Relaxed structures: Fm-3m CoSi2(110) on Im-3m W(110)

2 cells of CoSi2(110) on 6 of W(110), with [001] along [1-1-1]; the film is strained by +3.1% and +3.1% in the plane and −3.2% along its normal. The learned potential PET-MAD placed the film on the substrate, for up to three pairs of terminations. DFT then relaxed up to 6 Å on each side of the interface, with the rest of the substrate held and the rest of the film rigid, and the same atoms of each slab alone.

The interface (14 Co, 28 Si and 36 W atoms), relaxed in r2SCAN+rVV10:
78
Lattice="-5.4713 0 0 0 -7.7376 0 0 0 38.4" pbc="T T F"
W -4.559 -6.445 7.181
W -1.823 -6.445 7.181
W -5.47 -3.866 7.181
W -2.735 -3.866 7.181
W -3.647 -1.287 7.181
W -0.911 -1.287 7.181
W -5.47 -7.736 9.333
W -2.734 -7.736 9.333
W -3.646 -5.157 9.333
W -0.911 -5.157 9.333
W -4.558 -2.578 9.333
W -1.823 -2.578 9.333
W -4.559 -6.448 11.56
W -1.824 -6.448 11.56
W -2.736 -3.869 11.56
W 0 -3.869 11.56
W -3.647 -1.29 11.56
W -0.912 -1.29 11.56
W -5.469 -7.735 13.793
W -2.733 -7.736 13.796
W -3.647 -5.156 13.794
W -0.914 -5.156 13.796
W -4.558 -2.578 13.789
W -1.823 -2.576 13.796
W -4.559 -6.444 16.022
W -1.822 -6.444 16.029
W -5.468 -3.866 16.038
W -2.743 -3.858 16.024
W -3.644 -1.281 16.041
W -0.898 -1.293 16.023
W -0.044 -7.72 18.223
W -3.603 -5.159 18.207
W -1.8 -2.567 18.216
W -0.88 -5.138 18.264
W -4.54 -2.567 18.312
W -2.76 -0.006 18.264
Co -4.538 -4.396 20.412
Co -4.454 -0.599 20.406
Si -0.303 -6.391 20.473
Si -3.177 -6.346 20.472
Si -3.102 -2.472 20.464
Si -0.434 -2.489 20.465
Co -1.754 -6.355 22.233
Si -3.108 -4.418 22.247
Si -0.409 -0.56 22.248
Si -0.43 -4.418 22.271
Co -1.757 -2.491 22.28
Si -3.081 -0.56 22.266
Si -3.169 -6.353 24.074
Si -0.34 -6.357 24.077
Co -4.493 -4.428 24.088
Si -3.184 -2.489 24.093
Si -0.328 -2.486 24.094
Co -4.489 -0.545 24.084
Co -1.755 -6.356 25.906
Si -3.067 -4.422 25.906
Si -0.444 -4.421 25.906
Co -1.755 -2.487 25.906
Si -3.067 -0.553 25.906
Si -0.444 -0.553 25.906
Si -3.177 -6.356 27.706
Si -0.333 -6.357 27.706
Co -4.493 -4.424 27.712
Si -3.177 -2.487 27.706
Si -0.333 -2.488 27.706
Co -4.493 -0.555 27.712
Co -1.758 -6.359 29.548
Si -3.073 -4.422 29.533
Si -0.442 -4.422 29.531
Co -1.758 -2.49 29.548
Si -3.073 -0.553 29.533
Si -0.442 -0.553 29.531
Si -3.27 -6.352 31.244
Si -0.249 -6.352 31.244
Si -3.27 -2.483 31.244
Si -0.249 -2.483 31.244
Co -4.495 -4.419 31.274
Co -4.495 -0.55 31.274

The strained slab of Fm-3m CoSi2(110) alone (14 Co and 28 Si atoms), relaxed in r2SCAN+rVV10:
42
Lattice="-5.4713 0 0 0 -7.7376 0 0 0 24" pbc="T T F"
Si -3.232 -6.338 6.643
Si -0.261 -6.338 6.642
Co -4.482 -4.404 6.556
Si -3.232 -2.469 6.643
Si -0.261 -2.469 6.642
Co -4.482 -0.535 6.556
Co -1.746 -6.338 8.332
Co -1.746 -2.47 8.332
Si -3.082 -4.404 8.356
Si -0.411 -4.404 8.356
Si -3.082 -0.535 8.356
Si -0.411 -0.535 8.356
Si -3.167 -6.338 10.183
Si -0.326 -6.338 10.182
Co -4.482 -4.404 10.181
Si -3.167 -2.47 10.183
Si -0.326 -2.47 10.182
Co -4.482 -0.535 10.181
Co -1.746 -6.338 12.002
Si -3.057 -4.404 12.001
Si -0.435 -4.404 12.001
Co -1.746 -2.47 12.002
Si -3.057 -0.535 12.001
Si -0.435 -0.535 12.001
Si -3.168 -6.338 13.801
Si -0.324 -6.339 13.802
Co -4.484 -4.406 13.808
Si -3.168 -2.469 13.801
Si -0.324 -2.47 13.802
Co -4.484 -0.538 13.808
Co -1.748 -6.341 15.643
Si -3.063 -4.404 15.628
Si -0.433 -4.404 15.626
Co -1.748 -2.472 15.643
Si -3.063 -0.535 15.628
Si -0.433 -0.535 15.626
Si -3.26 -6.334 17.339
Si -0.239 -6.335 17.339
Si -3.26 -2.465 17.339
Si -0.239 -2.466 17.339
Co -4.485 -4.401 17.369
Co -4.485 -0.533 17.369
